Relaxed structures: P63/mmc Re(10-10) on P-6m2 NbN(10-10)

2 cells of Re(10-10) on 3 of NbN(10-10), with [1-210] along [0001]; the film is strained by +4.4% and −0.6% in the plane and −1.1% along its normal. The learned potential PET-MAD placed the film on the substrate, for up to three pairs of terminations. DFT then relaxed up to 6 Å on each side of the interface, with the rest of the substrate held and the rest of the film rigid, and the same atoms of each slab alone.

The interface (N15Nb15Re20), relaxed in r2SCAN+rVV10:
50
Lattice="2.8728 0 0 0 8.8442 0 0 0 35.84" pbc="T T F"
Nb 2.872 2.946 6.575
Nb 2.872 5.895 6.575
Nb 2.872 8.843 6.575
N 1.434 1.471 7.417
N 1.434 4.419 7.417
N 1.434 7.367 7.417
Nb 2.872 1.473 9.101
Nb 2.872 4.421 9.101
Nb 2.872 7.369 9.101
N 1.434 2.947 9.962
N 1.434 5.895 9.962
N 1.434 8.843 9.962
Nb 0 0 11.666
Nb 0 2.948 11.666
Nb 0 5.896 11.666
N 1.436 1.474 12.517
N 1.436 4.422 12.517
N 1.436 7.37 12.517
Nb 0 1.481 14.211
Nb 0 7.364 14.211
Nb 0 4.422 14.25
N 1.436 0 15.006
N 1.437 2.933 15.104
N 1.436 5.912 15.104
Nb 0 0 16.707
Nb 0 2.913 16.842
Nb 0 5.932 16.842
N 1.437 4.423 17.374
N 1.437 1.358 17.529
N 1.437 7.487 17.528
Re 1.437 0 19.25
Re 1.437 4.422 19.331
Re 0.001 2.221 20.064
Re 0.001 6.625 20.064
Re 0 0.001 21.573
Re 0 4.423 21.656
Re 1.437 2.209 22.34
Re 1.437 6.634 22.341
Re 1.436 0 23.948
Re 1.437 4.421 23.959
Re 0 2.212 24.692
Re 0 6.634 24.692
Re 0.002 4.42 26.297
Re 0.002 8.843 26.297
Re 1.438 2.207 27.076
Re 1.438 6.629 27.076
Re 1.434 4.42 28.661
Re 1.434 8.842 28.661
Re 2.872 2.206 29.246
Re 2.872 6.628 29.246

The strained slab of P63/mmc Re(10-10) alone (Re20), relaxed in r2SCAN+rVV10:
20
Lattice="2.8728 0 0 0 8.8442 0 0 0 23.04" pbc="T T F"
Re 1.438 0.004 6.603
Re 1.438 4.426 6.603
Re 0.002 2.215 7.196
Re 0.002 6.637 7.196
Re 0.003 0.004 8.817
Re 0.003 4.426 8.817
Re 1.438 2.215 9.534
Re 1.438 6.637 9.534
Re 1.438 0.003 11.173
Re 1.438 4.425 11.173
Re 0.002 2.215 11.888
Re 0.002 6.638 11.888
Re 0.003 0.002 13.492
Re 0.003 4.424 13.492
Re 1.439 2.21 14.271
Re 1.439 6.632 14.271
Re 1.436 0.001 15.856
Re 1.436 4.423 15.856
Re 0.001 2.209 16.442
Re 0.001 6.631 16.442
